Relaxed structures from a DFT study of interstitial H near the interface of amorphous Al2O3 on amorphous In3GaZn2O8

They can include metastable forms and reference structures, such as a clean host or a free molecule. Learned potentials proposed many of the starting structures, and made any amorphous part.

A periodic cell (Al104Ga20HIn60O316Zn40, charge +1), relaxed in HSE06:
541
Lattice="11 11 0 -11 11 0 0 0 26.1985" pbc="T T T"
O -3.438 9.433 0.244
O 7.543 9.471 0.225
O 0.344 10.047 0.217
O 0.33 21.043 0.21
In -2.734 3.529 0.406
In -2.763 14.511 0.399
O -5.46 7.173 0.63
O 5.543 7.197 0.603
In 2.616 3.743 0.66
Zn -4.052 11.196 0.749
In 2.584 14.75 0.654
Zn 6.944 11.22 0.812
Zn -7.404 11.317 0.763
Zn 3.594 11.338 0.766
O -1.769 16.155 1.047
Ga -5.245 16.322 1.018
O -1.714 5.142 1.11
Ga -5.249 5.29 1.059
In 3.482 7.475 1.119
In -1.599 9.065 1.093
O -4.977 14.173 1.092
O 5.992 14.204 1.139
In 3.474 18.461 1.116
O 1.317 18.693 1.147
In -1.623 20.076 1.068
O 1.32 7.691 1.159
O 3.893 5.225 1.412
O 3.872 16.22 1.425
In 0.088 17.001 1.416
In 0.159 5.966 1.466
Zn 0.085 2.439 1.624
Zn 0.068 13.411 1.609
O -1.79 2.295 1.748
O -1.803 13.244 1.705
O -7.732 9.656 1.761
O 3.273 9.683 1.753
O -7.692 13.019 1.89
O 3.294 13.033 1.914
Zn -9.669 9.7 1.953
Zn 1.343 9.699 1.965
O 1.078 3.995 2.305
O 1.049 14.977 2.283
O -1.483 7.473 2.442
O -5.115 11.07 2.382
O 5.868 11.124 2.441
O -1.563 18.484 2.403
O 8.839 10.505 2.54
O -2.113 10.466 2.59
O -10.114 11.804 2.56
O 0.879 11.79 2.572
In -5.567 13.053 2.696
Zn -2.562 16.725 2.734
O -4.434 5.661 2.755
Zn -2.507 5.759 2.763
In 5.362 13.121 2.754
O -4.503 16.656 2.759
O -7.067 7.248 3.188
O 3.981 7.306 3.158
Zn 4.225 5.052 3.395
Ga 10.326 11.105 3.428
Zn 4.065 16.131 3.421
Ga -0.646 11.077 3.494
Ga -8.623 12.565 3.474
Ga 2.352 12.551 3.486
Zn -2.105 13.687 3.54
Zn -2.104 2.745 3.574
In -6.768 9.456 3.611
In 4.256 9.45 3.598
O 0.551 17.503 3.62
O 0.217 20.441 3.617
O 0.631 6.486 3.701
O 0.273 9.429 3.669
O 7.165 12.996 3.947
O -3.787 12.895 3.957
O -1.587 15.483 4.032
Ga -0.751 7.718 4.142
In -3.741 10.692 4.142
O -6.185 14.369 4.072
Ga -0.83 18.728 4.108
O -1.458 4.497 4.189
O -4.886 8.948 4.197
In 7.25 10.714 4.152
O 4.676 14.463 4.157
O 6.123 8.954 4.261
O -7.504 11.34 4.309
O 3.504 11.343 4.308
In 0.616 15.437 4.318
Zn 2.3 18.1 4.299
In 0.75 4.438 4.381
Zn 2.442 7.034 4.351
In -4.657 6.923 4.541
O -0.998 1.441 4.581
In 6.358 6.91 4.601
O -0.932 12.453 4.625
O 2.861 5.202 4.781
O 2.645 16.269 4.85
O 1.767 2.564 4.897
O 1.745 13.584 4.895
O -2.497 7.113 5.006
O -2.506 18.124 4.992
O -8.115 8.709 5.235
O 2.957 8.681 5.275
Zn 1.209 9.469 5.412
Zn 1.121 20.495 5.377
O -4.306 5.013 5.637
O -2.246 10.164 5.634
O 8.751 10.172 5.62
In -4.746 13.885 5.573
In 6.231 13.871 5.602
O -4.221 16.007 5.699
O -0.175 8.083 5.935
O -0.218 19.105 5.892
In -2.249 5.014 6.042
O -4.742 11.517 5.964
O 6.323 11.545 5.999
In -2.099 15.993 6.047
Zn 4.29 11.523 6.067
Zn -6.739 11.641 6.064
In 3.046 14.891 6.249
O -5.849 7.036 6.285
O 5.151 6.967 6.35
O 0.071 15.867 6.294
In 9.101 12.075 6.44
Zn 1.162 1.555 6.491
In 2.854 4.024 6.482
O 0.812 4.831 6.503
In -1.865 12.062 6.464
Zn 1.118 12.594 6.528
O 4.458 13.414 6.631
O -6.569 13.551 6.62
O -2.969 3.009 6.735
O -2.923 13.952 6.717
In -2.121 8.391 6.834
In -2.19 19.402 6.819
O -9.944 10.658 6.866
O 1.152 10.662 6.879
Zn 0.462 6.586 7.084
In -7.16 8.315 7.124
Zn 0.325 17.591 7.06
O -0.453 2.237 7.234
In 3.892 8.3 7.189
Zn -5.244 5.524 7.3
Zn -5.252 16.439 7.338
O -0.438 13.026 7.524
O -1.588 6.289 7.564
O -6.73 10.35 7.625
O 4.312 10.33 7.639
O -1.707 17.427 7.635
O 2.082 13.824 7.772
O 2.123 2.571 7.93
O 1.819 7.816 7.929
In -4.564 10.737 7.92
O 1.749 18.788 7.88
O -3.794 8.74 8.02
O 7.17 8.791 8.032
In 6.442 10.797 8.007
O 4.109 15.748 8.098
Ga 0.892 20.49 8.238
O 4.016 4.745 8.259
Ga 0.948 9.5 8.258
O -2.648 11.536 8.37
O 8.376 11.633 8.38
In -6.938 13.491 8.742
In 3.977 13.578 8.721
O -0.806 9.135 8.809
O -5.012 12.678 8.844
In -3.216 13.764 8.817
In 7.716 13.808 8.837
O -0.845 20.189 8.834
In 0.229 3.05 8.939
O -4.216 4.888 8.881
O 5.929 12.742 8.928
O -4.227 15.803 8.912
In 0.35 14.031 9.116
Zn -2.392 5.617 9.228
O -6.611 8.059 9.224
Zn -2.415 16.607 9.246
O 4.359 8.099 9.316
H 2.212 4.61 9.356
O -1.642 3.846 9.693
O -1.606 14.846 9.703
O -9.173 9.73 9.813
Zn 2.245 18.509 9.809
Zn 2.313 7.549 9.892
In -4.428 8.197 9.927
In 6.556 8.22 9.947
O 1.822 9.72 9.869
In -7.053 10.075 9.861
In 3.957 10.163 9.895
O 1.516 4.323 9.96
O 3.277 12.122 10.029
In -1.689 11.067 10.126
In 4.813 16.247 10.054
O -0.091 1.369 10.21
In 4.924 5.161 10.163
O -4.939 10.25 10.199
O 6.074 10.257 10.197
In 9.288 11.111 10.167
O -7.545 12.074 10.203
O -2.468 7.205 10.388
Ga -0.811 8.071 10.384
O -0.14 12.352 10.368
O 1.796 14.785 10.394
O -2.505 18.209 10.414
Ga -0.87 19.083 10.364
Zn -9.436 11.552 10.62
O 0.514 17.95 10.649
Zn 1.516 11.488 10.7
O -6.27 14.208 10.708
O 4.617 14.302 10.715
O 0.596 7.02 10.765
Zn -4.944 12.346 10.825
O -3.013 12.616 10.883
Zn 5.965 12.637 10.933
O 7.982 12.673 10.887
O 3.198 17.351 11.048
O 3.261 6.279 11.106
O 6.038 6.548 11.181
O -4.992 6.553 11.153
O -1.171 9.543 11.522
O -1.176 20.554 11.532
Ga 2.983 13.825 11.568
In -1.775 2.994 11.848
In 1.511 5.294 11.874
Ga -7.443 13.361 11.934
In -1.787 13.947 11.862
In 1.399 16.342 11.852
O -7.32 9.553 12.039
O 3.705 9.563 12.039
Zn -3.126 6.413 12.137
Zn -3.116 17.401 12.162
In -6.535 7.498 12.309
In 4.488 7.527 12.306
O -8.903 12.261 12.348
O 2.098 12.374 12.335
O -0.082 3.972 12.367
O -0.18 15.011 12.415
O -3.047 4.547 12.57
O -3.064 15.53 12.589
O -4.819 8.63 12.714
O 6.22 8.616 12.699
O -5.882 12.343 12.689
O 5.324 12.266 12.699
O 2.988 3.927 12.772
Zn 5.484 10.384 12.833
O 2.894 15.159 12.839
Zn -5.651 10.367 12.887
O -0.983 1.446 13.293
Ga -1.094 8.989 13.297
O -0.979 12.441 13.327
Ga -1.116 19.994 13.31
O -2.347 7.624 13.476
O -2.338 18.607 13.509
Ga 0.829 1.444 13.618
Ga 0.841 12.467 13.625
O 0.597 8.384 13.742
In -8.606 9.446 13.668
In 2.431 9.451 13.665
O 0.577 19.388 13.744
O 0.961 5.643 13.991
O 3.387 7.527 14.004
O 0.847 16.688 13.994
O 3.378 18.537 14.006
Al -0.028 4.213 14.104
Al -0.068 15.226 14.142
Ga 5.889 13.073 14.221
O -5.344 14.897 14.235
O 5.677 14.915 14.226
Al -3.479 4.23 14.256
Ga -5.124 13.061 14.25
Al -3.491 15.218 14.27
Zn 3.801 4.476 14.372
O -3.323 13.404 14.425
Zn 3.84 15.492 14.38
O 7.699 13.437 14.462
In 7.097 8.536 14.596
In -3.891 8.575 14.578
O -4.704 10.556 14.649
O -9.699 10.958 14.597
O 1.323 10.963 14.572
O 0.946 2.897 14.732
O 6.333 10.48 14.695
O 0.931 13.914 14.749
O -1.607 9.95 14.812
O 9.4 9.958 14.83
O -1.551 4.536 14.926
Al 0.74 7.075 14.927
O -1.588 15.495 15.011
Al 0.709 18.091 14.954
In -1.865 12.101 15.215
In 9.123 12.1 15.207
O -3.725 5.705 15.334
O -3.744 16.697 15.349
O -7.958 9.391 15.719
O 3.039 9.382 15.722
O -0.816 7.254 15.822
O 4.027 5.771 15.897
Al -2.03 5.952 15.908
Al -7.383 7.64 15.853
Al 3.615 7.636 15.855
O -5.384 7.699 15.922
O 5.599 7.686 15.941
O 5.242 12.596 15.939
O 4.042 16.785 15.91
Al -2.054 16.965 15.943
O -0.831 18.262 15.861
O -5.79 12.598 15.951
O 1.895 6.881 16.212
O 1.898 17.881 16.205
O 2.991 3.542 16.283
Al -1.242 8.964 16.284
Al -9.194 10.534 16.29
Al 1.809 10.535 16.274
Al -4.881 11.096 16.31
Al 6.135 11.084 16.313
O 3.004 14.544 16.289
Al -1.259 19.975 16.308
Al -5.232 5.867 16.375
Al 5.748 5.863 16.39
Al 1.205 2.657 16.498
Al 1.214 13.661 16.511
O -2.943 8.52 16.594
O 8.05 8.498 16.616
O -0.632 2.09 16.663
Al 2.351 5.203 16.709
O -0.63 13.082 16.681
Al 2.365 16.204 16.703
O -3.198 11.436 16.775
O 7.819 11.426 16.794
O 0.269 9.725 16.933
O -8.968 12.161 16.892
O 2.041 12.157 16.882
O 0.266 20.725 16.945
O 0.634 4.322 17.049
Al -6.488 13.898 16.981
Al 4.533 13.89 16.968
O 0.633 15.329 17.047
O -5.282 15.198 17.226
O 5.735 15.199 17.213
Al -1.229 3.578 17.431
O -5.524 9.857 17.378
O 5.476 9.857 17.397
Al -1.234 14.592 17.406
O -2.116 5.152 17.482
Al -4.473 8.288 17.474
Al 6.515 8.287 17.491
O -2.124 16.171 17.523
O -2.975 13.905 17.831
O -4.376 6.428 17.942
O -7.17 7.764 17.854
O 3.829 7.762 17.864
O 8.035 13.898 17.854
O -4.394 17.423 17.958
Al -3.737 4.476 18.1
Al -3.749 15.479 18.111
O -8.428 10.274 18.209
O 2.571 10.275 18.212
Al -6.933 9.416 18.335
Al 4.065 9.416 18.346
Al -3.1 12.249 18.343
Al 7.904 12.242 18.355
O 2.527 5.321 18.459
O -6.818 13.06 18.47
O 4.195 13.057 18.462
O 2.527 16.323 18.453
Al 0.815 9.637 18.674
Al -8.48 12.153 18.723
Al 2.532 12.154 18.713
Al 0.813 20.636 18.681
O 1.409 2.594 18.827
O 1.412 13.592 18.806
Al 2.69 6.98 18.961
Al 2.688 17.982 18.95
Al 1.087 4.391 19.098
O -4.554 11.632 19.149
Al 1.083 15.393 19.082
O -0.815 3.513 19.208
O 1.309 8.019 19.165
O -4.208 8.564 19.23
O 6.791 8.563 19.246
O 6.452 11.629 19.164
O -0.816 14.513 19.19
O 1.308 19.02 19.166
O -0.862 9.114 19.279
O -0.864 20.114 19.284
O -1.686 11.907 19.355
O 9.322 11.905 19.367
O 0.016 16.777 19.449
O 0.016 5.775 19.454
Al -0.127 12.872 19.543
Al -0.125 1.872 19.564
O -10.224 11.226 19.568
O 0.765 11.224 19.564
Al -3.809 6.834 19.681
Al -3.814 17.834 19.692
O -3.514 4.784 19.856
Al -0.355 7.463 19.915
O -3.525 15.777 19.865
Al -0.359 18.46 19.914
Al -1.587 5.069 19.976
O -2.097 6.838 20.03
Al -5.941 12.577 19.972
Al 5.063 12.578 19.973
Al -1.589 16.067 19.956
O -2.101 17.835 20.03
O -6.498 9.392 20.126
O 4.503 9.395 20.139
Al -4.648 10.021 20.276
Al 6.352 10.024 20.29
Al -1.534 10.382 20.258
Al 9.462 10.378 20.267
O -7.672 11.911 20.402
O 3.335 11.913 20.398
O 3.409 17.806 20.546
O 3.408 6.808 20.558
O 1.814 4.342 20.915
O -5.091 6.424 20.864
O 5.907 6.424 20.878
O 1.815 15.339 20.902
O -3.052 10.237 21.046
O -5.102 13.865 20.972
O 5.902 13.874 20.97
O 7.949 10.243 21.062
O 0.428 1.918 21.293
Al -6.201 7.798 21.286
Al 4.801 7.802 21.302
O 0.427 12.925 21.277
Al -4.886 15.667 21.324
Al 6.116 15.674 21.324
O -5.453 11.399 21.371
O 5.551 11.41 21.386
Al -7.227 10.514 21.469
Al 3.77 10.518 21.477
Al -10.062 11.203 21.47
Al 0.929 11.21 21.47
O -1.183 4.659 21.645
O 0.13 7.451 21.628
O -8.937 9.839 21.553
O 2.057 9.85 21.551
O -1.186 15.658 21.629
Al 2.92 16.523 21.643
O 0.128 18.448 21.626
Al 2.92 5.526 21.657
O -0.617 10.431 21.741
O 10.392 10.426 21.74
O -4.864 8.825 21.944
O 6.139 8.834 21.958
Al 1.353 3.12 22.099
Al 1.352 14.122 22.089
O 4.335 4.595 22.217
O 4.339 15.604 22.213
Al -4.502 12.698 22.301
Al 6.493 12.72 22.305
Al 1.675 8.178 22.394
Al 1.676 19.168 22.393
Al 0.087 5.778 22.532
Al 0.083 16.773 22.519
O -7.4 8.266 22.589
O 3.593 8.292 22.589
Al -3.472 9.598 22.633
Al 7.53 9.607 22.649
O -2.845 13.312 22.691
O 8.151 13.32 22.711
O -3.841 4.875 22.835
O 1.859 6.327 22.814
O -3.844 15.873 22.832
O 1.857 17.317 22.804
Al -2.195 4.129 23.002
O -8.264 13.424 23.018
O 2.739 13.444 23.017
Al -2.197 15.132 22.985
O 0.616 4.064 23.344
O -7.045 10.924 23.278
O 3.959 10.945 23.284
O 0.606 15.062 23.333
Al -0.586 10 23.43
O -10.01 11.417 23.435
O 0.996 11.434 23.428
Al -0.574 21.009 23.432
O -2.06 8.911 23.456
O -4.007 11.088 23.539
Al -6.875 14.405 23.512
Al 4.125 14.424 23.521
O -2.05 19.92 23.459
O 7.009 11.108 23.566
O -5.433 13.391 23.68
O 5.567 13.405 23.694
O -1.221 5.905 23.762
O -1.23 16.898 23.751
O 0.711 8.817 23.867
Al -8.377 11.858 23.876
Al 2.625 11.879 23.873
O 0.713 19.808 23.864
O -6.033 6.427 24.118
O 4.97 6.458 24.084
Al -4.48 5.765 24.245
Al -6.899 7.894 24.219
Al 4.097 7.918 24.219
Al -4.482 16.788 24.228
Al -5.615 10.789 24.318
Al 5.386 10.824 24.337
Al -2.443 12.536 24.253
Al 8.518 12.507 24.266
Al -1.794 7.398 24.411
Al -1.79 18.397 24.399
O -1.669 3.378 24.623
O -1.186 11.32 24.564
O 9.808 11.323 24.569
O -1.672 14.363 24.604
O -3.484 7.121 24.836
O -5.652 9.092 24.808
O 5.338 9.121 24.803
O -3.487 18.15 24.811
Al 0.075 3.814 24.977
Al 0.064 14.817 24.966
O -6.993 14.379 25.295
O 4 14.398 25.306
Al 0.51 0.581 25.364
O 2.78 8.046 25.365
Al 0.518 11.579 25.355
O 2.784 19.04 25.362
O -8.672 11.587 25.547
O 2.333 11.605 25.544
O -4.394 4.635 25.602
Al 0.981 8.397 25.632
O -3.548 12.774 25.628
Al -5.33 13.545 25.57
Al 5.675 13.582 25.595
O -4.396 15.671 25.592
Al 0.983 19.394 25.625
O 7.452 12.795 25.666
O -0.779 7.777 25.794
Al -4.494 8.204 25.818
Al 6.504 8.231 25.796
O -5.829 11.738 25.809
O 5.175 11.767 25.831
O -0.777 18.763 25.79
O 0.43 2.295 25.863
O 0.435 13.3 25.851
O 1.028 4.896 25.994
O 1.003 15.911 25.982
